Relaxed structures from a DFT study of an O vacancy holding one H in amorphous In-Ga-Zn oxide (In:Ga:Zn = 1:1:4)

They can include metastable forms and reference structures, such as a clean host or a free molecule. Learned potentials proposed many of the starting structures, and made any amorphous part.

A periodic cell (Ga12In12O84Zn48), relaxed in r2SCAN:
156
Lattice="12.4251 0 0 0 12.4251 0 0 0 12.4251" pbc="T T T"
Zn 5.966 9.413 0.287
Zn 5.782 1.609 0.391
Zn 3.962 4.438 0.364
O 4.102 0.605 0.488
Zn 10.682 3.373 0.503
O 9.726 10.202 0.481
O 2.301 10.851 0.577
O 2.169 3.512 0.681
Ga 1.172 12.366 0.835
O 5.59 3.544 0.916
Zn 7.54 4.003 0.909
Ga 10.555 8.603 0.884
O 4.346 8.502 1.043
O 11.194 5.202 1.055
O 3.019 6 1.226
O 11.782 12.064 1.221
In 0.934 5.386 1.269
Zn 7.604 6.992 1.253
O 12.316 8.781 1.329
O 9.05 0.394 1.507
O 9.495 7.381 1.742
Zn 8.452 10.892 1.738
O 6.806 10.012 1.903
Zn 3.385 9.983 2.091
O 10.811 2.554 2.168
Ga 10.729 0.767 2.285
O 1.541 0.958 2.258
Ga 2.153 2.687 2.345
O 6.233 1.302 2.379
Zn 4.42 0.584 2.475
In 4.144 7.062 2.643
O 8.156 4.521 2.663
Zn 10.735 6.114 2.735
O 6.325 6.854 2.75
Zn 5.56 3.154 2.891
O 0.348 6.485 3.043
Zn 7.836 0.64 3.165
O 3.747 2.387 3.172
O 2.69 8.598 3.244
O 1.126 3.87 3.294
Zn 6.663 8.741 3.28
O 3.716 11.477 3.326
Zn 9.499 3.416 3.378
In 0.553 8.581 3.403
O 8.941 11.338 3.598
O 0.715 10.689 3.92
Zn 1.86 12.238 3.855
O 11.148 0.577 4.056
Zn 7.255 5.493 4.071
O 10.957 8.986 4.051
O 8.307 2.004 4.431
Zn 1.547 5.471 4.44
O 3.406 6.246 4.424
O 9.837 6.183 4.425
O 5.831 4.112 4.539
In 11.119 11.016 4.626
Zn 0.189 2.701 4.658
O 5.299 8.961 4.666
O 10.82 3.406 4.837
O 8.067 8.679 4.834
Zn 4.833 10.963 4.866
Ga 9.813 7.913 5.006
Ga 8.179 10.565 5.045
O 1.611 1.325 5.069
Zn 3.324 2.347 5.161
Zn 9.998 1.621 5.291
In 3.292 8.339 5.342
Zn 6.684 2.475 5.423
O 6.642 11.481 5.422
O 5.007 1.501 5.65
Zn 10.898 5.138 5.695
O 1.191 8.478 5.681
Zn 1.317 10.418 5.927
O 2.818 4.057 6.007
In 4.627 5.181 5.981
O 7.022 6.043 6.009
O 3.26 10.462 6.014
O 0.334 5.759 6.06
O 9.587 10.683 6.233
In 6.446 8.038 6.293
O 12.326 11.577 6.442
O 4.518 7.245 6.653
O 10.397 7.852 6.783
O 0.249 2.894 6.922
Zn 0.005 7.568 6.856
In 0.889 0.932 7.089
O 10.268 1.231 7.096
O 7.347 2.991 7.214
Zn 7.921 4.918 7.342
Zn 6.937 11.47 7.311
Zn 4.754 1.037 7.404
O 9.861 4.936 7.384
In 1.43 4.591 7.502
Zn 10.72 11.846 7.532
O 7.176 9.489 7.601
O 2.834 0.558 7.773
Zn 9.187 9.152 7.766
Zn 11.005 3.303 7.871
Zn 3.446 11.072 7.897
Zn 8.646 1.815 8.006
O 4.763 4.82 8.104
Zn 4.123 7.126 8.536
O 5.385 11.652 8.48
O 3.938 9.277 8.584
O 7.973 0.079 8.681
Zn 6.033 3.504 8.655
In 10.43 6.451 8.748
O 12.217 4.803 8.84
O 2.43 6.115 8.777
O 12.195 7.705 8.886
O 1.208 10.415 8.922
O 10.27 10.505 8.904
O 12.405 0.561 9.043
O 5.125 1.883 9.14
O 8.858 7.743 9.201
O 9.838 2.63 9.341
O 7.39 4.722 9.444
Zn 11.92 9.555 9.405
O 5.74 7.57 9.485
In 5.867 9.655 9.465
Zn 3.221 1.444 9.55
Zn 3.565 4.687 9.688
Zn 6.236 0.438 9.836
Zn 2.563 9.39 9.808
Ga 8.971 11.473 9.837
O 2.459 3.131 9.978
Zn 1.157 6.868 10.049
Ga 1.027 11.893 10.123
Zn 11.206 1.556 10.183
O 2.945 12.007 10.271
Zn 8.839 3.896 10.436
O 7.841 10.175 10.426
Ga 12.006 4.634 10.647
O 10.27 5.305 10.57
In 6.528 6.181 10.736
Ga 8.642 8.538 10.867
O 9.979 0.077 11.056
O 2.113 8.232 11.22
O 12.303 10.571 11.195
O 4.463 5.63 11.255
O 5.013 10.367 11.335
O 11.912 2.964 11.41
O 6.887 0.778 11.534
Zn 1.466 2.582 11.54
O 0.8 5.662 11.54
O 0.958 0.693 11.623
O 10.271 7.98 11.565
Ga 3.773 11.594 11.864
O 7.187 8.037 11.961
Zn 3.541 7.241 12.124
Zn 8.61 1.146 12.206
O 8.875 3.046 12.213
Ga 10.938 11.353 12.182
O 7.874 5.598 12.275
Zn 9.855 6.13 12.292
Zn 1.039 9.364 12.373

A periodic cell (Ga12HIn12O83Zn48, charge +1), relaxed in r2SCAN:
156
Lattice="12.4251 0 0 0 12.4251 0 0 0 12.4251" pbc="T T T"
Zn 4.031 4.494 0.308
Zn 5.933 9.447 0.288
Zn 5.77 1.635 0.382
O 4.091 0.633 0.519
Zn 10.754 3.338 0.533
O 9.673 10.179 0.517
O 2.3 3.516 0.553
O 2.27 10.867 0.626
O 5.615 3.567 0.921
Zn 7.564 4.016 0.921
Ga 10.528 8.585 0.898
Ga 1.125 12.362 0.886
O 4.326 8.518 1.026
O 11.201 5.184 1.056
O 3.025 6.027 1.171
Zn 7.575 6.997 1.228
O 11.731 12.04 1.23
In 0.954 5.389 1.266
O 12.292 8.774 1.335
O 8.991 0.424 1.506
O 9.476 7.345 1.744
Zn 8.388 10.905 1.732
O 6.744 10.035 1.933
Zn 3.363 9.982 2.088
O 10.922 2.524 2.245
Ga 2.274 2.684 2.187
Ga 10.65 0.722 2.269
O 1.448 1.028 2.284
O 6.255 1.321 2.385
Zn 4.485 0.559 2.498
In 4.136 7.064 2.609
O 8.152 4.474 2.701
Zn 10.743 6.105 2.737
O 6.32 6.842 2.74
Zn 5.583 3.174 2.889
O 1.165 3.893 3.049
O 0.345 6.466 3.062
Zn 7.823 0.648 3.212
O 3.769 2.379 3.154
O 2.674 8.596 3.236
Zn 6.643 8.721 3.282
O 3.691 11.491 3.331
Zn 9.494 3.409 3.446
In 0.54 8.559 3.399
O 8.95 11.332 3.582
Zn 1.862 12.246 3.833
Zn 12.404 2.5 3.893
O 0.696 10.698 3.924
O 11.138 0.588 4.043
Zn 7.251 5.502 4.08
O 10.942 8.954 4.057
Zn 1.543 5.377 4.419
O 9.825 6.146 4.43
O 3.413 6.237 4.389
O 8.337 1.985 4.499
O 5.829 4.117 4.55
In 11.085 10.995 4.572
O 5.287 8.936 4.683
O 8.046 8.671 4.832
Zn 4.818 10.919 4.844
O 10.914 3.357 4.856
O 1.495 1.427 4.969
Ga 9.779 7.884 4.999
Ga 8.149 10.554 5.016
Zn 3.258 2.41 5.104
In 3.272 8.299 5.317
Zn 10.027 1.626 5.365
Zn 6.671 2.488 5.447
O 6.621 11.499 5.379
O 4.942 1.584 5.652
Zn 10.877 5.096 5.704
O 1.165 8.45 5.67
O 2.669 4.133 5.901
Zn 1.277 10.373 5.922
In 4.588 5.172 5.964
O 7.027 6.038 6.033
O 3.227 10.431 5.978
O 0.283 5.757 6.056
O 9.563 10.721 6.19
In 6.414 8.015 6.327
O 12.284 11.564 6.437
O 4.471 7.226 6.682
Zn 12.361 7.596 6.841
O 10.337 7.847 6.787
In 0.918 0.862 6.885
O 10.471 1.306 7.166
O 7.382 2.944 7.238
Zn 6.914 11.482 7.278
Zn 4.715 1.098 7.397
Zn 7.91 4.895 7.361
O 9.865 4.894 7.412
In 1.459 4.784 7.501
Zn 10.624 11.821 7.471
O 7.152 9.507 7.583
O 2.799 0.519 7.723
O 0.573 2.729 7.771
Zn 9.13 9.131 7.784
Zn 3.482 11.063 7.814
Zn 8.718 1.815 8.041
O 4.676 4.641 8.017
Zn 11.006 3.371 8.072
O 5.372 11.658 8.455
O 7.98 0.083 8.634
H 1.046 2.701 8.647
Zn 4.02 7.297 8.568
Zn 6.028 3.454 8.653
O 3.862 9.325 8.661
O 12.201 4.917 8.848
O 2.434 6.166 8.816
In 10.414 6.472 8.765
O 12.168 7.753 8.873
O 10.216 10.511 8.873
O 1.061 10.585 8.867
O 5.057 1.859 9.166
O 8.811 7.724 9.219
O 7.376 4.679 9.449
O 5.737 7.586 9.418
Zn 11.886 9.595 9.405
Zn 3.169 1.36 9.539
O 9.867 2.547 9.451
In 5.835 9.678 9.482
Zn 3.552 4.668 9.643
Zn 6.211 0.43 9.824
O 2.357 3.092 9.834
Ga 8.932 11.474 9.831
Zn 2.493 9.759 9.882
Zn 1.145 6.983 10.065
Ga 0.789 12.083 10.066
Zn 11.314 1.408 10.152
O 2.829 11.934 10.291
O 7.808 10.174 10.423
Zn 8.835 3.876 10.483
O 10.25 5.3 10.572
Ga 12.006 4.685 10.675
In 6.52 6.199 10.69
Ga 8.612 8.539 10.883
O 9.924 0.044 11.079
O 4.449 5.653 11.179
O 2.123 8.356 11.16
O 12.256 10.576 11.209
O 5.004 10.451 11.348
O 11.931 2.984 11.378
O 6.877 0.859 11.493
Zn 1.476 2.6 11.501
O 0.799 5.732 11.542
O 10.239 7.977 11.574
O 1.015 0.736 11.705
Ga 3.71 11.635 11.893
O 7.139 8.049 11.958
Zn 3.498 7.291 12.076
Zn 8.604 1.17 12.174
Ga 10.884 11.312 12.193
O 8.931 3.056 12.28
O 7.852 5.6 12.252
Zn 9.84 6.114 12.305
Zn 1.007 9.383 12.375

A periodic cell (Ga12HIn12O83Zn48, charge +1), relaxed in HSE06:
156
Lattice="12.4251 0 0 0 12.4251 0 0 0 12.4251" pbc="T T T"
Zn 4.03 4.492 0.315
Zn 5.928 9.432 0.288
Zn 5.766 1.627 0.389
O 4.093 0.619 0.512
Zn 10.751 3.345 0.543
O 9.694 10.193 0.522
O 2.291 3.52 0.565
O 2.268 10.871 0.626
O 5.614 3.564 0.925
Zn 7.562 4.023 0.922
Ga 10.53 8.597 0.885
Ga 1.131 12.372 0.871
O 4.316 8.517 1.038
O 11.217 5.188 1.051
O 3.027 6.024 1.185
Zn 7.58 6.998 1.222
O 11.735 12.07 1.211
In 0.96 5.392 1.261
O 12.287 8.781 1.338
O 8.991 0.429 1.507
O 9.486 7.35 1.724
Zn 8.399 10.903 1.732
O 6.76 10.02 1.919
Zn 3.354 9.987 2.098
Ga 2.26 2.69 2.195
Ga 10.647 0.723 2.266
O 1.457 1.027 2.273
O 10.91 2.523 2.255
O 6.242 1.317 2.391
Zn 4.466 0.566 2.49
In 4.123 7.072 2.612
O 8.13 4.47 2.711
Zn 10.769 6.137 2.724
O 6.303 6.851 2.726
Zn 5.572 3.167 2.893
O 0.366 6.484 3.041
O 1.159 3.901 3.053
Zn 7.82 0.658 3.209
O 3.756 2.384 3.152
O 2.668 8.598 3.244
Zn 6.64 8.724 3.279
O 3.691 11.496 3.337
In 0.541 8.57 3.396
Zn 9.472 3.401 3.455
O 8.938 11.344 3.579
Zn 1.854 12.256 3.828
Zn 12.387 2.521 3.895
O 0.695 10.7 3.935
O 11.129 0.577 4.037
Zn 7.211 5.506 4.068
O 10.954 8.971 4.061
Zn 1.544 5.394 4.416
O 3.414 6.25 4.39
O 9.861 6.172 4.417
O 8.328 1.984 4.505
O 5.803 4.126 4.56
In 11.093 11.001 4.579
O 5.282 8.927 4.676
O 8.055 8.684 4.823
Zn 4.815 10.909 4.846
O 10.901 3.361 4.865
O 1.493 1.433 4.974
Ga 9.786 7.9 4.993
Ga 8.157 10.562 5.012
Zn 3.258 2.42 5.104
In 3.27 8.299 5.316
Zn 10.028 1.623 5.359
O 6.621 11.473 5.4
Zn 6.667 2.507 5.463
O 4.941 1.603 5.667
Zn 10.868 5.107 5.7
O 1.17 8.442 5.667
O 2.674 4.145 5.918
Zn 1.277 10.362 5.919
In 4.575 5.179 5.97
O 7.041 6.054 6.026
O 3.229 10.415 5.987
O 0.285 5.751 6.059
O 9.577 10.735 6.173
In 6.417 8.015 6.298
O 12.304 11.581 6.439
O 4.48 7.231 6.667
Zn 12.358 7.591 6.834
O 10.341 7.856 6.776
In 0.936 0.868 6.885
O 10.447 1.306 7.165
O 7.393 2.96 7.245
Zn 6.923 11.442 7.296
Zn 4.711 1.07 7.397
Zn 7.916 4.91 7.368
O 9.874 4.915 7.42
In 1.449 4.783 7.498
Zn 10.638 11.822 7.466
O 7.151 9.47 7.581
O 2.798 0.505 7.723
O 0.581 2.725 7.771
Zn 9.131 9.114 7.788
Zn 3.483 11.044 7.823
Zn 8.715 1.808 8.05
O 4.686 4.663 8.017
Zn 11.003 3.376 8.072
O 5.376 11.641 8.458
O 7.981 0.072 8.641
H 1.047 2.694 8.644
Zn 6.026 3.46 8.641
Zn 4.038 7.282 8.553
O 3.865 9.312 8.674
O 2.433 6.155 8.801
In 10.425 6.468 8.775
O 12.209 4.904 8.855
O 12.162 7.742 8.873
O 10.213 10.508 8.866
O 1.067 10.566 8.878
O 5.065 1.856 9.154
O 8.825 7.707 9.218
O 9.868 2.557 9.449
Zn 11.884 9.592 9.406
Zn 3.178 1.355 9.534
O 7.367 4.682 9.463
O 5.725 7.585 9.46
In 5.824 9.664 9.491
Zn 3.547 4.664 9.638
Zn 6.222 0.437 9.816
O 2.364 3.082 9.837
Ga 8.933 11.461 9.83
Zn 2.496 9.738 9.892
Zn 11.313 1.413 10.15
Zn 1.149 6.967 10.059
Ga 0.799 12.072 10.056
O 2.833 11.924 10.288
O 7.807 10.159 10.404
Zn 8.842 3.886 10.488
O 10.262 5.306 10.574
Ga 12.008 4.678 10.68
In 6.508 6.183 10.698
Ga 8.599 8.524 10.87
O 9.917 0.035 11.073
O 4.448 5.642 11.184
O 2.112 8.342 11.168
O 12.256 10.578 11.21
O 11.932 2.984 11.386
O 4.998 10.44 11.35
O 6.875 0.865 11.494
Zn 1.477 2.605 11.503
O 0.8 5.721 11.543
O 10.227 7.989 11.57
O 1.035 0.733 11.691
Ga 3.708 11.626 11.888
O 7.138 8.039 11.951
Zn 3.493 7.285 12.086
Zn 8.602 1.17 12.171
O 7.851 5.602 12.248
Ga 10.891 11.325 12.187
O 8.932 3.058 12.284
Zn 9.846 6.122 12.304
Zn 1.003 9.389 12.376

A periodic cell (Ga12HIn12O83Zn48, charge +1), relaxed in r2SCAN:
156
Lattice="12.4251 0 0 0 12.4251 0 0 0 12.4251" pbc="T T T"
Zn 5.955 9.472 0.228
Zn 5.765 1.649 0.337
Zn 4.036 4.515 0.288
O 4.098 0.636 0.449
Zn 10.809 3.27 0.546
O 2.289 3.561 0.575
O 9.72 10.194 0.6
O 2.286 10.885 0.629
Ga 10.61 8.59 0.728
O 5.605 3.564 0.907
Zn 7.55 3.992 0.91
Ga 1.14 12.387 0.886
O 4.357 8.534 0.991
O 11.255 5.119 1.076
O 3.049 6.063 1.145
Zn 7.554 7.005 1.181
O 11.75 12.1 1.244
In 0.994 5.398 1.269
O 12.345 8.712 1.276
O 9.018 0.428 1.507
O 9.563 7.279 1.481
Zn 8.395 10.911 1.754
O 6.749 10.041 1.894
Zn 3.41 9.986 2.06
Ga 2.274 2.706 2.198
Ga 10.662 0.729 2.321
O 1.48 1.042 2.277
O 6.266 1.316 2.342
O 10.94 2.52 2.28
Zn 4.484 0.569 2.43
In 4.155 7.076 2.586
O 8.177 4.501 2.665
Zn 10.802 6.107 2.712
O 6.345 6.849 2.708
Zn 5.589 3.163 2.872
O 3.787 2.371 3.128
O 1.189 3.9 3.099
O 0.381 6.46 3.063
Zn 7.825 0.659 3.2
O 2.694 8.61 3.212
Zn 6.666 8.728 3.244
O 3.722 11.497 3.289
Zn 9.499 3.432 3.443
In 0.561 8.541 3.363
O 8.97 11.342 3.591
Zn 1.907 12.272 3.801
O 0.698 10.72 3.86
Zn 0.002 2.531 3.961
O 10.965 8.939 4.005
O 11.164 0.567 4.092
Zn 7.254 5.49 4.054
O 3.442 6.239 4.372
O 9.883 6.158 4.387
O 8.342 1.993 4.479
O 5.842 4.106 4.532
Zn 1.572 5.367 4.48
O 5.311 8.931 4.638
In 11.098 10.967 4.551
O 8.079 8.656 4.788
Zn 4.873 10.926 4.78
O 1.529 1.408 4.941
O 10.887 3.361 4.855
Ga 9.826 7.88 4.997
Ga 8.182 10.532 5.015
Zn 3.274 2.411 5.076
In 3.296 8.284 5.296
Zn 10.026 1.63 5.38
Zn 6.679 2.481 5.433
O 6.662 11.491 5.364
O 4.957 1.545 5.613
O 1.189 8.47 5.646
Zn 10.939 5.106 5.696
Zn 1.369 10.412 5.73
O 2.732 4.11 5.924
O 3.29 10.442 5.911
In 4.61 5.171 5.964
O 7.045 6.031 5.996
O 0.341 5.745 6.102
O 9.634 10.623 6.158
In 6.444 8.011 6.277
O 0.017 11.499 6.589
O 4.506 7.237 6.66
O 10.374 7.832 6.776
In 0.87 0.98 6.88
Zn 0.013 7.581 6.874
O 10.381 1.126 7.148
O 7.383 2.933 7.225
Zn 7.915 4.886 7.34
Zn 6.924 11.49 7.264
Zn 4.681 1.163 7.369
O 0.326 2.822 7.432
O 9.863 4.913 7.381
O 7.168 9.502 7.544
Zn 10.656 11.702 7.474
In 1.436 4.591 7.569
O 2.768 0.503 7.707
Zn 3.575 11.096 7.714
Zn 9.14 9.09 7.762
Zn 8.73 1.796 8.008
Zn 11.032 3.405 8.026
O 4.766 4.68 8.02
H 0.623 10.685 8.048
O 5.378 11.64 8.44
Zn 3.994 7.294 8.528
O 7.947 0.091 8.635
O 3.812 9.34 8.574
Zn 6.051 3.428 8.66
In 10.434 6.452 8.744
O 2.439 6.129 8.769
O 12.178 4.954 8.899
O 12.165 7.744 8.882
O 10.176 10.466 8.907
O 0.79 10.451 8.985
O 5.024 1.845 9.139
O 8.768 7.661 9.18
O 9.876 2.58 9.398
O 7.397 4.671 9.437
O 5.677 7.618 9.44
In 5.805 9.69 9.44
Zn 3.078 1.398 9.467
Zn 3.618 4.704 9.625
Zn 6.203 0.444 9.802
Zn 11.588 9.365 9.831
Zn 2.492 9.792 9.825
Ga 8.908 11.487 9.823
O 2.458 3.158 9.867
Zn 1.167 6.947 10.019
Zn 11.324 1.462 10.07
O 2.702 11.829 10.245
Ga 0.699 12.141 10.172
O 7.764 10.188 10.393
Zn 8.861 3.881 10.467
O 10.238 5.371 10.635
In 6.535 6.207 10.64
Ga 11.995 4.716 10.71
Ga 8.614 8.565 10.795
O 9.9 0.05 11.075
O 2.13 8.382 11.099
O 4.477 5.683 11.177
O 10.404 8.337 11.293
O 4.981 10.471 11.306
O 12.284 10.668 11.306
O 11.936 2.992 11.362
O 6.896 0.908 11.454
Zn 1.499 2.681 11.468
O 0.805 5.762 11.555
O 1.126 0.804 11.733
Ga 3.667 11.642 11.839
O 7.202 8.068 11.927
Zn 3.513 7.317 12.033
Zn 8.61 1.19 12.18
O 7.795 5.581 12.241
Ga 10.851 11.377 12.242
O 8.966 3.077 12.278
Zn 9.792 5.963 12.396
Zn 1.081 9.4 12.377

A periodic cell (Ga12HIn12O83Zn48, charge +1), relaxed in HSE06:
156
Lattice="12.4251 0 0 0 12.4251 0 0 0 12.4251" pbc="T T T"
Zn 5.95 9.453 0.23
Zn 5.756 1.636 0.346
Zn 4.033 4.512 0.289
O 4.096 0.616 0.448
Zn 10.801 3.281 0.55
O 2.275 3.571 0.6
O 9.744 10.206 0.615
O 2.28 10.884 0.637
Ga 10.613 8.599 0.718
O 5.601 3.559 0.907
Zn 7.545 3.997 0.906
Ga 1.144 12.392 0.882
O 4.346 8.532 1.005
O 11.267 5.125 1.069
O 3.05 6.061 1.153
Zn 7.557 7.008 1.172
O 11.75 12.126 1.228
In 0.999 5.399 1.258
O 12.342 8.718 1.28
O 9.013 0.434 1.508
O 9.57 7.286 1.463
Zn 8.398 10.908 1.745
O 6.762 10.023 1.882
Zn 3.402 9.992 2.074
Ga 2.255 2.712 2.214
Ga 10.656 0.737 2.31
O 1.487 1.038 2.276
O 6.248 1.312 2.35
O 10.925 2.524 2.284
Zn 4.46 0.577 2.43
In 4.141 7.082 2.586
O 8.151 4.488 2.674
Zn 10.827 6.139 2.695
O 6.327 6.859 2.691
Zn 5.576 3.16 2.874
O 0.403 6.474 3.036
O 3.771 2.379 3.127
O 1.176 3.901 3.112
Zn 7.819 0.67 3.192
O 2.688 8.613 3.22
Zn 6.657 8.73 3.245
O 3.718 11.502 3.302
In 0.565 8.547 3.36
Zn 9.478 3.421 3.452
O 8.954 11.343 3.583
Zn 1.892 12.276 3.809
O 0.683 10.72 3.882
Zn 12.414 2.544 3.974
Zn 7.215 5.496 4.039
O 10.97 8.937 3.986
O 11.151 0.552 4.076
O 9.908 6.175 4.368
O 3.444 6.254 4.371
O 8.332 1.988 4.482
O 5.816 4.117 4.54
Zn 1.574 5.381 4.471
In 11.075 10.959 4.503
O 5.307 8.928 4.64
O 8.084 8.665 4.777
Zn 4.866 10.919 4.79
O 10.873 3.359 4.864
O 1.526 1.411 4.955
Ga 9.826 7.889 4.983
Ga 8.184 10.536 5.013
Zn 3.273 2.423 5.076
In 3.296 8.289 5.294
Zn 10.024 1.618 5.37
Zn 6.677 2.501 5.447
O 6.662 11.47 5.385
O 4.956 1.569 5.625
O 1.194 8.458 5.639
Zn 10.923 5.115 5.687
Zn 1.349 10.394 5.748
O 2.732 4.125 5.93
O 3.281 10.429 5.919
In 4.596 5.178 5.967
O 7.06 6.049 5.988
O 0.333 5.743 6.092
O 9.66 10.635 6.12
In 6.443 8.009 6.257
O 4.511 7.241 6.645
O 0.065 11.522 6.643
O 10.376 7.84 6.755
In 0.906 0.992 6.9
Zn 0.002 7.58 6.861
O 10.362 1.128 7.141
O 7.399 2.952 7.229
Zn 7.926 4.902 7.34
Zn 6.93 11.453 7.285
Zn 4.678 1.153 7.371
O 9.875 4.931 7.388
Zn 10.676 11.703 7.447
O 0.348 2.821 7.454
In 1.42 4.608 7.547
O 7.177 9.47 7.533
O 2.785 0.5 7.725
Zn 3.583 11.079 7.719
Zn 9.145 9.072 7.76
Zn 8.731 1.791 8.017
Zn 11.039 3.409 8.021
O 4.769 4.694 8.014
H 0.626 10.725 8.066
Zn 4.011 7.282 8.515
O 5.385 11.615 8.452
O 7.949 0.084 8.64
Zn 6.055 3.44 8.644
O 3.813 9.327 8.587
O 2.439 6.117 8.755
In 10.447 6.446 8.754
O 12.188 4.956 8.906
O 12.159 7.738 8.878
O 10.171 10.468 8.886
O 0.796 10.447 8.99
O 5.051 1.843 9.129
O 8.792 7.649 9.177
O 9.886 2.588 9.393
O 7.392 4.68 9.448
Zn 3.109 1.39 9.485
O 5.677 7.616 9.462
In 5.794 9.677 9.452
Zn 3.611 4.697 9.619
Zn 6.221 0.447 9.798
Zn 11.584 9.372 9.814
Zn 2.49 9.778 9.831
Ga 8.912 11.475 9.815
O 2.498 3.137 9.915
Zn 1.169 6.933 10.01
Zn 11.333 1.469 10.07
Ga 0.711 12.128 10.179
O 2.706 11.813 10.257
O 7.764 10.175 10.369
Zn 8.87 3.888 10.463
O 10.25 5.374 10.636
In 6.524 6.197 10.645
Ga 11.999 4.711 10.712
Ga 8.609 8.557 10.78
O 9.892 0.034 11.071
O 2.121 8.37 11.103
O 4.478 5.679 11.18
O 10.393 8.358 11.29
O 4.972 10.451 11.31
O 12.284 10.665 11.308
O 11.942 2.996 11.37
O 6.89 0.898 11.466
Zn 1.502 2.679 11.488
O 0.806 5.757 11.555
O 1.141 0.798 11.731
Ga 3.666 11.623 11.846
O 7.204 8.06 11.912
Zn 3.509 7.313 12.041
Zn 8.607 1.188 12.172
O 7.791 5.583 12.238
Ga 10.858 11.383 12.236
O 8.963 3.076 12.274
Zn 9.791 5.96 12.395
Zn 1.078 9.401 12.378

A periodic cell (Ga12HIn12O83Zn48, charge +1), relaxed in r2SCAN:
156
Lattice="12.4251 0 0 0 12.4251 0 0 0 12.4251" pbc="T T T"
O 2.669 2.994 0.007
Zn 1.192 9.215 0.06
Zn 4.028 4.378 0.188
Zn 5.893 9.407 0.287
Zn 5.849 1.664 0.411
O 4.391 0.444 0.6
Zn 10.739 3.453 0.626
O 2.482 10.677 0.725
O 11.669 0.052 0.912
O 5.683 3.618 0.899
Zn 7.589 4.059 0.926
O 10.058 10.281 0.885
O 4.351 8.389 1.03
O 11.016 5.347 1.139
O 3.004 5.857 1.142
Ga 10.559 8.534 1.078
Zn 7.495 7.15 1.177
O 12.405 8.415 1.3
Ga 0.92 11.719 1.319
O 8.856 0.418 1.425
In 0.797 5.555 1.388
Ga 2.257 2.489 1.714
Zn 8.419 10.857 1.679
O 6.79 9.954 1.876
O 1.711 0.77 1.999
O 9.245 7.615 1.977
Ga 10.524 0.752 2.153
Zn 3.576 9.965 2.183
O 10.717 2.559 2.265
O 1.024 3.67 2.404
Zn 4.489 0.601 2.539
O 6.255 1.419 2.455
In 4.099 6.953 2.58
O 8.305 4.685 2.679
Zn 9.98 5.926 2.669
O 6.29 6.87 2.741
Zn 5.482 3.241 2.828
O 3.672 2.475 2.913
O 0.659 10.845 3.075
Zn 7.792 0.634 3.208
O 0.69 6.413 3.288
O 2.763 8.618 3.284
Zn 6.683 8.73 3.323
In 0.654 8.515 3.389
O 3.793 11.496 3.421
Zn 9.409 3.386 3.517
O 8.901 11.387 3.519
Zn 12.39 2.629 3.669
Zn 1.972 12.261 3.791
O 11.152 0.582 3.899
Zn 7.179 5.569 4.043
O 11.102 8.973 4.002
In 11.239 11.013 4.38
O 8.361 1.992 4.492
O 5.844 4.141 4.482
O 9.912 6.201 4.534
O 3.544 6.318 4.452
O 1.516 1.473 4.743
Zn 1.692 5.531 4.691
O 5.383 9.082 4.749
Zn 3.206 2.556 4.82
O 10.966 3.396 4.785
O 8.124 8.704 4.841
Zn 4.909 11.05 4.943
Ga 9.892 7.96 4.987
Ga 8.22 10.597 4.997
Zn 10.14 1.637 5.272
In 3.358 8.452 5.338
O 4.875 1.62 5.449
Zn 6.659 2.489 5.36
O 6.731 11.601 5.426
Zn 11.066 5.11 5.671
O 1.221 8.643 5.755
O 2.727 4.168 5.852
In 4.67 5.245 5.954
O 7 6.062 6.002
O 9.761 10.663 5.987
O 3.257 10.552 6.065
O 0.407 5.777 6.246
O 0.034 11.655 6.262
In 6.487 8.069 6.351
In 0.962 1.081 6.718
O 4.53 7.327 6.667
Zn 1.367 10.352 6.671
O 10.449 7.898 6.778
Zn 0.053 7.593 6.879
O 10.383 1.264 7.089
O 7.374 2.993 7.148
Zn 4.535 1.43 7.213
Zn 7.983 4.909 7.248
Zn 10.701 11.835 7.229
O 0.311 2.872 7.288
Zn 6.938 11.528 7.312
O 9.918 4.92 7.354
O 7.262 9.558 7.58
O 2.768 0.565 7.711
In 1.522 4.524 7.675
Zn 9.212 9.151 7.72
Zn 8.702 1.842 7.936
Zn 3.697 11.197 7.862
Zn 11.039 3.358 7.975
O 4.76 4.711 7.966
Zn 4.068 7.304 8.521
O 7.977 0.154 8.62
Zn 6.087 3.5 8.612
O 3.864 9.374 8.632
O 5.467 11.586 8.586
In 10.481 6.453 8.704
O 10.241 10.644 8.652
O 2.474 6.216 8.786
O 12.212 7.787 8.914
O 0.991 10.48 8.947
O 5.041 1.907 8.982
O 12.241 4.967 8.967
O 8.979 7.815 9.225
O 5.818 7.603 9.294
O 9.826 2.63 9.357
O 7.391 4.729 9.411
Zn 3.139 1.538 9.459
O 2.404 3.343 9.493
Zn 11.671 9.54 9.472
In 5.901 9.672 9.523
Zn 3.686 4.802 9.608
Zn 2.395 9.345 9.72
Ga 8.998 11.521 9.722
Zn 6.205 0.531 9.764
O 0.471 1.082 9.949
Zn 1.114 6.803 10.058
Ga 1.127 11.861 10.217
Zn 11.103 1.613 10.341
O 7.915 10.247 10.448
Zn 8.788 3.877 10.452
O 10.185 5.322 10.542
O 2.91 12.247 10.486
In 6.557 6.244 10.648
Ga 11.916 4.713 10.754
Ga 8.666 8.591 10.874
H 10.857 9.994 10.873
O 9.959 0.069 11.009
Zn 1.39 2.652 11.052
O 4.527 5.675 11.164
O 2.121 8.19 11.165
O 6.897 1.185 11.336
O 4.978 10.348 11.329
O 11.927 3.041 11.532
O 0.722 5.711 11.662
O 0.441 10.993 11.75
O 10.128 7.947 11.783
O 7.11 8.089 11.829
Ga 3.774 11.566 11.982
Zn 8.606 1.205 12.115
Zn 3.523 7.178 12.095
Ga 10.978 11.258 12.051
Zn 9.737 6.108 12.246
O 8.956 3.114 12.26
O 7.801 5.671 12.296
